Relaxed structures from a DFT study of N on O's site in a stack of orthorhombic Hf0.5Zr0.5O2 between W(001) electrodes with 6.0 more O per nm²

They can include metastable forms and reference structures, such as a clean host or a free molecule. Learned potentials proposed many of the starting structures, and made any amorphous part.

A periodic cell (Hf30NO135W78Zr30), relaxed in r2SCAN:
274
Lattice="11.3919 0 0 0.3881 11.6729 0 0.3466 0.543 26.3883" pbc="T T T"
W 9.328 5.042 0.024
W 8.538 9.539 0.037
W 9.994 0.514 0.148
W 3.014 1.633 0.107
W 0.478 3.304 0.082
W 2.342 6.032 0.076
W 6.752 6.966 0.053
W 4.136 8.824 0.056
W 7.763 0.177 1.594
W 0.783 1.033 1.576
W 5.214 2.084 1.582
W 9.6 2.793 1.596
W 2.669 3.86 1.587
W 7.081 4.669 1.554
W 11.466 5.53 1.603
W 4.513 6.574 1.611
W 8.95 7.303 1.58
W 1.962 8.307 1.576
W 6.335 9.238 1.567
W 10.729 9.973 1.584
W 3.791 11.058 1.594
W 9.977 0.608 3.207
W 3.021 1.585 3.191
W 7.415 2.429 3.191
W 0.434 3.318 3.197
W 4.875 4.28 3.174
W 9.262 5.101 3.181
W 2.302 6.057 3.188
W 6.725 6.951 3.162
W 11.128 7.806 3.174
W 4.152 8.777 3.182
W 8.554 9.612 3.174
W 1.566 10.526 3.17
W 5.973 11.459 3.172
W 0.788 1.099 4.716
W 5.221 2.03 4.733
W 9.607 2.871 4.732
W 2.648 3.822 4.667
W 7.052 4.676 4.725
W 11.469 5.576 4.719
W 4.518 6.529 4.715
W 8.919 7.371 4.699
W 1.943 8.296 4.685
W 6.347 9.207 4.707
W 10.756 10.068 4.711
W 3.78 11.014 4.718
W 7.781 0.197 4.771
W 9.996 0.715 6.322
W 2.993 1.601 6.29
W 4.843 4.283 6.341
W 9.243 5.101 6.291
W 2.309 6.075 6.294
W 6.736 6.946 6.274
W 11.115 7.821 6.29
W 4.123 8.771 6.312
W 8.596 9.628 6.295
W 1.592 10.493 6.286
W 5.963 11.434 6.316
W 7.361 2.408 6.391
W 0.433 3.379 6.352
W 2.635 3.858 7.664
W 0.852 0.964 7.84
W 4.559 6.691 7.824
W 1.819 8.138 7.792
W 6.392 9.215 7.802
W 10.831 10.199 7.792
W 5.104 1.94 7.91
W 9.589 2.994 7.872
W 7.106 4.747 7.871
W 11.41 5.702 7.913
W 8.835 7.278 7.857
W 3.733 11.09 7.909
W 8.187 11.58 8.076
N 7.218 10.446 9.247
O 4.132 0.697 9.347
O 8.277 3.869 9.349
O 9.938 6.276 9.269
O 11.782 11.308 9.341
O 5.401 8.319 9.391
O 10.44 9.046 9.473
O 1.452 1.744 9.566
O 2.845 3.838 9.569
O 3.745 6.339 9.577
O 10.551 2.937 9.741
O 6.256 5.469 9.652
O 8.014 7.791 9.674
O 3.325 10.211 9.707
O 5.388 2.88 9.819
O 1.674 8.152 9.798
O 8.708 0.61 9.89
O 0.728 5.485 9.872
Zr 8.129 5.847 10.455
Zr 11.312 7.351 10.54
Zr 3.593 8.232 10.533
Zr 1.042 3.583 10.594
Zr 4.476 4.706 10.577
Zr 2.266 11.749 10.584
Zr 10.315 10.712 10.712
Zr 8.857 2.43 10.835
Zr 6.894 9.075 10.828
Zr 5.203 1.183 11.02
O 7.134 1.753 11.886
O 8.234 4.256 11.921
O 9.78 6.442 11.87
O 5.185 8.752 11.939
O 10.727 8.952 11.939
O 0.716 11.132 11.87
O 6.238 11.079 11.866
O 1.287 1.894 12.029
O 2.856 4.105 11.979
O 3.744 6.622 11.987
O 3.418 0.392 12.091
O 7.278 7.196 12.156
O 8.317 9.687 12.21
O 2.815 9.475 12.294
O 5.633 4.956 12.384
O 1.114 7.273 12.399
O 9.751 11.849 12.45
O 10.053 2.633 12.498
O 0.437 4.596 12.458
O 4.831 2.442 12.571
Hf 9.138 7.998 13.14
Hf 4.545 10.344 13.145
Hf 11.136 1.031 13.241
Hf 6.63 3.398 13.22
Hf 9.95 4.642 13.188
Hf 2.143 5.703 13.159
Hf 5.418 6.913 13.169
Hf 0.989 9.261 13.173
Hf 7.856 11.608 13.164
Hf 2.897 2.367 13.256
O 7.244 1.632 14.422
O 9.655 6.317 14.431
O 5.161 8.646 14.421
O 0.693 10.967 14.418
O 6.09 11.129 14.398
O 1.222 1.799 14.548
O 2.742 3.973 14.539
O 8.144 4.149 14.459
O 3.66 6.451 14.491
O 10.571 8.784 14.45
O 7.861 8.066 14.819
O 3.675 1.328 14.917
O 6.108 6.022 14.928
O 1.637 8.364 14.946
O 3.396 10.411 14.872
O 8.536 10.688 14.896
O 9.975 1.071 15.007
O 5.503 3.417 15.005
O 10.578 3.734 14.993
O 0.992 5.736 14.962
Zr 5.54 1.381 15.725
Zr 8.887 2.608 15.748
Zr 7.969 6.046 15.73
Zr 11.325 7.263 15.749
Zr 3.507 8.354 15.738
Zr 6.824 9.59 15.706
Zr 10.407 10.711 15.732
Zr 1.038 3.736 15.814
Zr 4.386 4.936 15.792
Zr 2.387 11.924 15.797
O 7.343 1.882 17.001
O 8.24 4.391 17.012
O 9.763 6.568 17.002
O 5.301 8.894 16.995
O 10.695 9.052 17.001
O 0.812 11.242 16.984
O 6.203 11.379 16.975
O 1.363 2.068 17.09
O 2.871 4.247 17.116
O 3.771 6.734 17.065
O 2.856 9.444 17.438
O 8.033 9.685 17.443
O 4.896 2.394 17.492
O 10.069 2.694 17.506
O 0.419 4.764 17.536
O 5.599 5.028 17.51
O 7.324 7.093 17.462
O 1.111 7.34 17.512
O 9.781 11.732 17.5
O 3.549 12.026 17.534
Hf 0.979 9.369 18.242
Hf 7.885 11.692 18.242
Hf 11.133 1.12 18.28
Hf 6.634 3.443 18.262
Hf 9.91 4.706 18.285
Hf 5.453 7.022 18.311
Hf 9.048 8.116 18.266
Hf 4.601 10.428 18.272
Hf 3.026 2.386 18.354
Hf 2.137 5.786 18.369
O 7.241 1.689 19.543
O 10.568 8.859 19.531
O 0.68 11.021 19.494
O 6.114 11.163 19.523
O 1.235 1.806 19.641
O 8.152 4.165 19.554
O 9.623 6.372 19.557
O 3.671 6.461 19.639
O 5.13 8.683 19.55
O 2.682 3.991 19.695
O 9.955 1.141 19.991
O 3.714 1.39 20.049
O 5.44 3.466 19.959
O 10.622 3.771 19.993
O 6.12 6.082 20.031
O 7.876 8.141 19.995
O 1.651 8.412 19.952
O 3.415 10.443 20.007
O 8.544 10.758 19.978
O 0.966 5.789 20.092
Zr 5.593 1.415 20.803
Zr 8.924 2.667 20.84
Zr 11.303 7.357 20.816
Zr 10.396 10.778 20.762
Zr 4.423 4.922 20.925
Zr 7.942 6.133 20.877
Zr 3.459 8.439 20.866
Zr 6.868 9.672 20.876
Zr 2.428 11.966 20.853
Zr 0.985 3.774 20.999
O 0.827 11.222 22.019
O 8.267 4.462 22.132
O 9.813 6.643 22.15
O 5.311 8.979 22.131
O 10.689 9.166 22.114
O 6.232 11.467 22.095
O 7.407 1.956 22.187
O 3.763 6.814 22.246
O 1.414 2.079 22.3
O 2.911 4.317 22.348
O 4.978 2.607 22.406
O 10.318 2.907 22.403
O 1.224 7.571 22.425
O 9.814 11.994 22.444
O 5.755 5.173 22.497
O 8.143 9.847 22.535
O 0.483 5 22.639
O 7.367 7.296 22.563
O 2.87 9.548 22.555
O 3.648 12.104 22.582
Hf 11.104 1.15 23.212
Hf 0.962 9.547 23.332
Hf 3.23 2.384 23.378
Hf 6.673 3.539 23.383
Hf 9.932 4.822 23.379
Hf 2.139 6.056 23.364
Hf 5.515 7.107 23.39
Hf 9.133 8.231 23.436
Hf 4.631 10.483 23.42
Hf 7.91 11.797 23.401
O 0.953 11.307 24.539
O 9.318 6.399 24.64
O 10.815 8.795 24.615
O 6.248 11.079 24.608
O 8.31 3.885 24.667
O 5.023 8.656 24.671
O 5.224 3.845 24.767
O 3.674 6 24.829
O 4.131 1.364 24.93
O 6.979 1.701 24.867
O 10.355 1.874 24.876
O 9.128 11.108 24.86
O 2.105 3.062 25.005
O 1.501 7.329 24.994
O 11.04 4.622 25.102
O 6.347 6.28 25.052
O 7.988 8.687 25.087
O 3.294 10.37 25.066
W 5.219 4.936 26.309
W 6.273 12.118 26.298
W 7.763 2.962 26.373
W 11.603 8.281 26.379
W 1.896 10.937 26.36

A periodic cell (Hf30NO135W78Zr30), relaxed in r2SCAN:
274
Lattice="11.3919 0 0 0.3881 11.6729 0 0.3466 0.543 26.3883" pbc="T T T"
W 9.33 5.047 0.024
W 8.537 9.544 0.039
W 9.991 0.519 0.146
W 3.015 1.636 0.108
W 0.479 3.306 0.082
W 2.346 6.036 0.076
W 6.752 6.972 0.054
W 4.135 8.829 0.057
W 7.764 0.182 1.595
W 0.783 1.037 1.577
W 5.215 2.089 1.582
W 9.601 2.798 1.597
W 2.669 3.864 1.586
W 7.082 4.675 1.553
W 11.466 5.534 1.603
W 4.513 6.58 1.607
W 8.952 7.308 1.58
W 1.961 8.314 1.573
W 6.335 9.243 1.569
W 10.73 9.978 1.582
W 3.793 11.063 1.596
W 9.978 0.612 3.206
W 3.022 1.588 3.19
W 7.416 2.434 3.191
W 0.434 3.321 3.198
W 4.875 4.283 3.172
W 9.262 5.104 3.181
W 2.3 6.062 3.187
W 6.727 6.956 3.162
W 11.127 7.811 3.174
W 4.152 8.782 3.184
W 8.555 9.617 3.174
W 1.568 10.531 3.171
W 5.974 11.464 3.174
W 0.79 1.104 4.716
W 5.223 2.032 4.733
W 9.607 2.875 4.733
W 2.648 3.825 4.665
W 7.052 4.68 4.724
W 11.466 5.58 4.718
W 4.517 6.532 4.703
W 8.916 7.376 4.699
W 1.943 8.301 4.682
W 6.347 9.21 4.711
W 10.757 10.073 4.71
W 3.783 11.015 4.722
W 7.782 0.201 4.772
W 9.999 0.723 6.321
W 2.996 1.602 6.291
W 4.845 4.289 6.337
W 9.242 5.105 6.292
W 2.304 6.081 6.292
W 6.734 6.952 6.277
W 11.111 7.824 6.287
W 4.122 8.764 6.322
W 8.599 9.631 6.295
W 1.594 10.499 6.286
W 5.968 11.433 6.32
W 7.36 2.413 6.391
W 0.432 3.383 6.352
W 2.631 3.86 7.661
W 0.86 0.975 7.843
W 4.54 6.632 7.78
W 1.793 8.158 7.788
W 6.4 9.217 7.813
W 10.84 10.213 7.792
W 5.101 1.94 7.912
W 9.586 2.999 7.873
W 7.112 4.754 7.876
W 11.415 5.705 7.916
W 8.835 7.282 7.86
W 3.733 11.092 7.912
W 8.203 11.588 8.075
O 4.151 0.694 9.346
O 9.944 6.286 9.27
N 7.259 10.453 9.251
O 11.786 11.324 9.342
O 8.28 3.872 9.351
O 5.422 8.397 9.43
O 3.765 6.369 9.55
O 10.454 9.058 9.472
O 1.466 1.757 9.569
O 2.844 3.865 9.566
O 10.559 2.95 9.742
O 6.266 5.473 9.669
O 8.021 7.803 9.676
O 3.316 10.228 9.715
O 5.377 2.893 9.825
O 1.686 8.162 9.795
O 8.722 0.632 9.882
O 0.733 5.498 9.874
Zr 8.136 5.857 10.458
Zr 11.321 7.364 10.538
Zr 3.61 8.257 10.526
Zr 1.046 3.594 10.595
Zr 4.478 4.728 10.576
Zr 2.266 11.762 10.592
Zr 10.316 10.726 10.708
Zr 8.869 2.439 10.846
Zr 6.904 9.092 10.841
Zr 5.207 1.2 11.024
O 7.137 1.769 11.885
O 8.243 4.269 11.925
O 9.79 6.454 11.873
O 10.733 8.963 11.938
O 0.716 11.145 11.871
O 6.246 11.09 11.864
O 1.291 1.905 12.033
O 2.865 4.113 11.979
O 3.755 6.628 11.966
O 5.192 8.763 11.957
O 3.424 0.408 12.092
O 7.287 7.213 12.159
O 8.328 9.706 12.231
O 2.821 9.493 12.293
O 5.637 4.969 12.388
O 1.124 7.287 12.4
O 9.752 11.878 12.439
O 10.065 2.652 12.505
O 0.446 4.61 12.46
O 4.84 2.451 12.585
Hf 9.147 8.01 13.143
Hf 4.551 10.358 13.149
Hf 11.141 1.044 13.244
Hf 6.637 3.414 13.222
Hf 9.959 4.658 13.192
Hf 2.15 5.715 13.156
Hf 5.422 6.927 13.168
Hf 0.995 9.273 13.173
Hf 7.863 11.623 13.167
Hf 2.903 2.38 13.258
O 7.253 1.649 14.424
O 9.664 6.332 14.435
O 5.169 8.661 14.43
O 0.699 10.982 14.419
O 6.096 11.146 14.398
O 2.751 3.988 14.539
O 8.151 4.166 14.461
O 3.668 6.468 14.482
O 10.58 8.799 14.452
O 1.228 1.815 14.551
O 7.871 8.081 14.825
O 3.68 1.343 14.923
O 6.114 6.039 14.929
O 1.643 8.379 14.948
O 3.402 10.426 14.874
O 8.543 10.707 14.902
O 9.981 1.084 15.009
O 5.512 3.433 15.011
O 10.585 3.75 14.998
O 1.001 5.751 14.961
Zr 5.547 1.396 15.727
Zr 8.894 2.623 15.749
Zr 7.975 6.061 15.732
Zr 3.514 8.37 15.74
Zr 6.831 9.604 15.708
Zr 10.413 10.725 15.735
Zr 1.046 3.75 15.815
Zr 4.393 4.952 15.791
Zr 11.333 7.276 15.751
Zr 2.393 11.939 15.8
O 7.35 1.895 17.003
O 8.246 4.405 17.014
O 9.771 6.581 17.005
O 5.308 8.908 16.999
O 10.702 9.066 17.003
O 0.818 11.256 16.986
O 6.21 11.393 16.976
O 1.369 2.083 17.093
O 2.879 4.261 17.116
O 3.778 6.747 17.062
O 2.862 9.458 17.441
O 8.039 9.699 17.446
O 3.166 0.366 17.537
O 4.903 2.405 17.495
O 10.074 2.707 17.509
O 0.426 4.778 17.537
O 5.604 5.042 17.512
O 7.331 7.105 17.465
O 1.118 7.354 17.513
O 9.788 11.745 17.505
Hf 0.986 9.383 18.244
Hf 7.891 11.705 18.244
Hf 11.139 1.134 18.282
Hf 6.64 3.457 18.263
Hf 9.917 4.719 18.285
Hf 5.459 7.035 18.311
Hf 9.054 8.129 18.267
Hf 4.607 10.442 18.274
Hf 3.033 2.399 18.355
Hf 2.143 5.799 18.369
O 7.248 1.703 19.544
O 10.574 8.873 19.533
O 0.687 11.035 19.497
O 6.12 11.176 19.524
O 1.241 1.82 19.643
O 8.158 4.179 19.555
O 9.63 6.385 19.559
O 3.678 6.475 19.638
O 5.138 8.697 19.553
O 2.689 4.004 19.695
O 9.962 1.154 19.994
O 5.447 3.478 19.96
O 10.628 3.784 19.995
O 6.125 6.095 20.032
O 7.883 8.153 19.998
O 1.657 8.425 19.954
O 3.421 10.456 20.01
O 8.55 10.771 19.981
O 3.72 1.403 20.052
O 0.973 5.802 20.093
Zr 5.599 1.426 20.804
Zr 8.929 2.68 20.84
Zr 11.309 7.369 20.816
Zr 10.401 10.791 20.763
Zr 4.428 4.935 20.924
Zr 7.948 6.146 20.878
Zr 3.466 8.452 20.867
Zr 6.873 9.684 20.878
Zr 2.433 11.979 20.854
Zr 0.991 3.785 20.999
O 0.833 11.234 22.023
O 8.272 4.474 22.134
O 5.316 8.991 22.133
O 10.694 9.178 22.115
O 6.237 11.479 22.096
O 7.414 1.968 22.188
O 9.818 6.655 22.151
O 3.768 6.825 22.245
O 1.419 2.09 22.3
O 2.916 4.328 22.349
O 4.984 2.616 22.408
O 10.323 2.917 22.404
O 1.228 7.583 22.427
O 9.82 12.004 22.448
O 5.759 5.183 22.498
O 8.148 9.857 22.537
O 0.488 5.011 22.639
O 7.372 7.306 22.564
O 2.874 9.559 22.556
O 3.652 12.115 22.584
Hf 11.109 1.162 23.215
Hf 0.966 9.558 23.332
Hf 3.236 2.394 23.379
Hf 6.677 3.55 23.383
Hf 9.938 4.833 23.378
Hf 2.144 6.067 23.363
Hf 5.52 7.116 23.39
Hf 9.138 8.242 23.438
Hf 4.635 10.494 23.423
Hf 7.915 11.807 23.403
O 0.957 11.318 24.546
O 9.323 6.408 24.641
O 10.822 8.803 24.616
O 6.254 11.086 24.609
O 8.313 3.894 24.669
O 5.026 8.664 24.672
O 5.225 3.853 24.765
O 3.677 6.008 24.828
O 4.137 1.37 24.931
O 6.983 1.709 24.867
O 10.35 1.882 24.876
O 9.131 11.115 24.863
O 2.106 3.064 25.006
O 1.5 7.331 24.997
O 11.042 4.626 25.102
O 6.35 6.287 25.051
O 7.99 8.693 25.088
O 3.296 10.376 25.068
W 5.221 4.942 26.309
W 6.276 12.124 26.299
W 7.767 2.967 26.373
W 11.601 8.277 26.382
W 1.901 10.954 26.365

A periodic cell (Hf30NO135W78Zr30), relaxed in r2SCAN:
274
Lattice="11.3919 0 0 0.3881 11.6729 0 0.3466 0.543 26.3883" pbc="T T T"
W 9.302 5.02 0.011
W 6.726 6.952 0.045
W 8.518 9.525 0.046
W 9.957 0.482 0.137
W 2.998 1.593 0.105
W 0.457 3.271 0.074
W 2.324 6.004 0.071
W 4.116 8.802 0.058
W 7.057 4.651 1.534
W 7.746 0.158 1.59
W 0.758 1.006 1.56
W 5.197 2.058 1.573
W 9.581 2.775 1.592
W 2.643 3.827 1.572
W 11.434 5.501 1.588
W 4.485 6.549 1.581
W 8.923 7.289 1.574
W 1.934 8.286 1.556
W 6.315 9.217 1.568
W 10.711 9.955 1.577
W 3.773 11.029 1.595
W 4.843 4.245 3.146
W 9.961 0.593 3.198
W 3.003 1.549 3.181
W 7.392 2.416 3.185
W 0.406 3.291 3.18
W 9.232 5.084 3.158
W 2.26 6.024 3.167
W 6.698 6.929 3.15
W 11.096 7.788 3.163
W 4.128 8.748 3.178
W 8.528 9.603 3.191
W 1.551 10.502 3.163
W 5.959 11.43 3.19
W 4.467 6.484 4.647
W 0.796 1.085 4.687
W 5.207 1.987 4.734
W 9.59 2.864 4.735
W 2.615 3.783 4.65
W 7.023 4.654 4.691
W 11.423 5.55 4.696
W 8.879 7.364 4.695
W 1.901 8.264 4.657
W 6.325 9.182 4.724
W 10.736 10.059 4.701
W 3.772 10.974 4.717
W 7.775 0.198 4.758
W 9.999 0.678 6.302
W 2.991 1.536 6.273
W 0.42 3.355 6.329
W 4.812 4.221 6.291
W 9.21 5.13 6.255
W 2.228 6.025 6.268
W 6.652 6.887 6.252
W 11.065 7.823 6.268
W 4.089 8.714 6.319
W 1.585 10.489 6.266
W 7.343 2.408 6.397
W 8.586 9.661 6.36
W 5.991 11.398 6.394
W 4.387 6.465 7.644
W 2.632 3.802 7.665
W 0.86 1.003 7.812
W 8.79 7.299 7.798
W 1.736 8.131 7.77
W 6.256 8.966 7.827
W 10.908 10.182 7.803
W 4.997 1.899 7.942
W 9.508 3.075 7.907
W 7.07 4.767 7.876
W 11.352 5.693 7.925
N 7.331 10.59 7.91
W 3.687 11.039 7.914
W 8.136 0.429 8.056
O 8.354 4.005 9.345
O 9.878 6.427 9.269
O 4.141 0.625 9.386
O 11.824 11.404 9.372
O 1.549 1.883 9.498
O 4.059 6.573 9.541
O 10.458 9.109 9.528
O 2.809 4.126 9.556
O 7.843 7.937 9.558
O 5.406 9.047 9.579
O 6.313 5.403 9.736
O 3.117 10.238 9.712
O 10.576 2.924 9.777
O 1.701 8.073 9.789
O 5.262 2.89 9.877
O 0.611 5.498 9.875
O 8.656 0.46 10.017
Zr 8.138 5.913 10.45
Zr 3.601 8.358 10.522
Zr 1.05 3.626 10.594
Zr 4.474 4.806 10.588
Zr 11.319 7.385 10.562
Zr 2.28 11.875 10.552
Zr 8.824 2.477 10.734
Zr 10.439 10.733 10.787
Zr 6.92 9.014 11.011
Zr 5.202 1.215 11.061
O 6.32 11.043 11.736
O 7.153 1.761 11.881
O 8.236 4.287 11.892
O 9.783 6.476 11.879
O 3.714 6.592 11.947
O 0.804 11.167 11.911
O 1.302 1.924 12.013
O 2.883 4.079 11.988
O 5.191 8.694 12.032
O 10.782 8.98 11.983
O 3.445 0.393 12.119
O 7.284 7.243 12.128
O 2.852 9.438 12.322
O 8.376 9.694 12.261
O 5.634 4.972 12.425
O 1.113 7.28 12.439
O 10.03 2.628 12.478
O 0.449 4.609 12.464
O 9.815 11.795 12.539
O 4.872 2.415 12.666
Hf 6.662 3.409 13.221
Hf 9.951 4.63 13.173
Hf 2.146 5.699 13.16
Hf 5.361 6.892 13.206
Hf 9.211 8.009 13.203
Hf 1.039 9.28 13.221
Hf 4.545 10.348 13.179
Hf 7.897 11.63 13.156
Hf 11.148 1.075 13.255
Hf 2.913 2.376 13.272
O 6.119 11.14 14.339
O 7.282 1.648 14.42
O 9.684 6.315 14.439
O 0.714 10.986 14.449
O 8.165 4.169 14.453
O 3.676 6.458 14.484
O 5.18 8.657 14.472
O 10.61 8.791 14.487
O 1.247 1.815 14.551
O 2.765 3.98 14.552
O 7.888 8.077 14.823
O 3.688 1.337 14.949
O 3.404 10.426 14.866
O 8.548 10.71 14.914
O 10.008 1.092 15.039
O 5.548 3.44 15.03
O 10.602 3.735 14.972
O 1.023 5.744 14.979
O 6.121 6.042 14.95
O 1.665 8.373 14.98
Zr 5.562 1.406 15.721
Zr 7.987 6.059 15.741
Zr 6.841 9.606 15.71
Zr 8.907 2.624 15.753
Zr 1.053 3.749 15.824
Zr 4.409 4.936 15.814
Zr 11.361 7.259 15.785
Zr 3.531 8.366 15.778
Zr 10.422 10.733 15.751
Zr 2.394 11.943 15.814
O 7.363 1.891 17.003
O 8.26 4.402 17.011
O 9.777 6.584 17.011
O 5.322 8.913 17.02
O 10.715 9.067 17.018
O 0.828 11.258 17.007
O 6.219 11.391 16.952
O 1.38 2.08 17.096
O 2.887 4.257 17.128
O 3.795 6.74 17.071
O 2.87 9.461 17.446
O 8.048 9.696 17.441
O 3.172 0.362 17.546
O 4.912 2.403 17.487
O 10.09 2.71 17.507
O 0.429 4.785 17.532
O 5.616 5.038 17.523
O 7.34 7.104 17.465
O 1.135 7.352 17.53
O 9.796 11.745 17.516
Hf 7.896 11.702 18.242
Hf 11.146 1.136 18.297
Hf 6.652 3.45 18.266
Hf 9.925 4.718 18.296
Hf 5.474 7.034 18.328
Hf 9.063 8.132 18.276
Hf 0.99 9.389 18.26
Hf 4.613 10.443 18.289
Hf 3.044 2.392 18.363
Hf 2.155 5.79 18.389
O 7.256 1.698 19.544
O 10.582 8.867 19.542
O 0.686 11.032 19.512
O 6.133 11.171 19.518
O 1.252 1.812 19.649
O 8.168 4.172 19.555
O 9.635 6.384 19.562
O 3.689 6.463 19.645
O 5.138 8.692 19.566
O 2.69 3.996 19.702
O 5.449 3.473 19.948
O 9.966 1.155 20
O 3.732 1.393 20.048
O 10.639 3.779 19.993
O 6.137 6.088 20.036
O 7.883 8.153 19.993
O 1.668 8.421 19.956
O 3.423 10.454 20.011
O 8.559 10.767 19.975
O 0.977 5.798 20.097
Zr 5.61 1.422 20.806
Zr 8.936 2.679 20.849
Zr 11.32 7.369 20.826
Zr 10.401 10.793 20.778
Zr 4.439 4.922 20.933
Zr 7.957 6.146 20.884
Zr 3.469 8.452 20.88
Zr 6.883 9.683 20.89
Zr 2.443 11.976 20.869
Zr 0.996 3.778 21.014
O 0.838 11.241 22.034
O 8.281 4.473 22.134
O 5.321 9.002 22.142
O 10.709 9.181 22.118
O 6.256 11.483 22.096
O 7.42 1.974 22.191
O 9.823 6.662 22.151
O 3.781 6.824 22.248
O 1.438 2.09 22.307
O 4.989 2.626 22.385
O 10.346 2.922 22.399
O 2.918 4.329 22.35
O 1.249 7.593 22.422
O 5.772 5.181 22.494
O 8.168 9.861 22.531
O 9.829 12.013 22.454
O 0.49 5.022 22.637
O 7.377 7.314 22.555
O 2.878 9.571 22.551
O 3.671 12.117 22.581
Hf 11.121 1.169 23.227
Hf 0.973 9.563 23.34
Hf 3.259 2.396 23.391
Hf 6.675 3.547 23.395
Hf 9.941 4.836 23.376
Hf 2.149 6.067 23.361
Hf 5.531 7.115 23.386
Hf 9.146 8.245 23.444
Hf 4.639 10.497 23.44
Hf 7.926 11.812 23.414
O 9.328 6.407 24.635
O 10.827 8.796 24.609
O 6.275 11.064 24.606
O 0.953 11.321 24.556
O 5.166 3.821 24.732
O 8.303 3.901 24.678
O 5.031 8.648 24.675
O 3.665 5.986 24.828
O 4.138 1.325 24.929
O 6.978 1.704 24.857
O 10.308 1.866 24.87
O 9.14 11.108 24.875
O 2.092 3.021 25.001
O 6.341 6.255 25.035
O 1.477 7.296 24.992
O 11.028 4.595 25.092
O 7.983 8.681 25.082
O 3.281 10.346 25.063
W 5.195 4.909 26.291
W 6.258 12.094 26.303
W 7.753 2.948 26.375
W 11.578 8.237 26.383
W 1.894 10.948 26.373
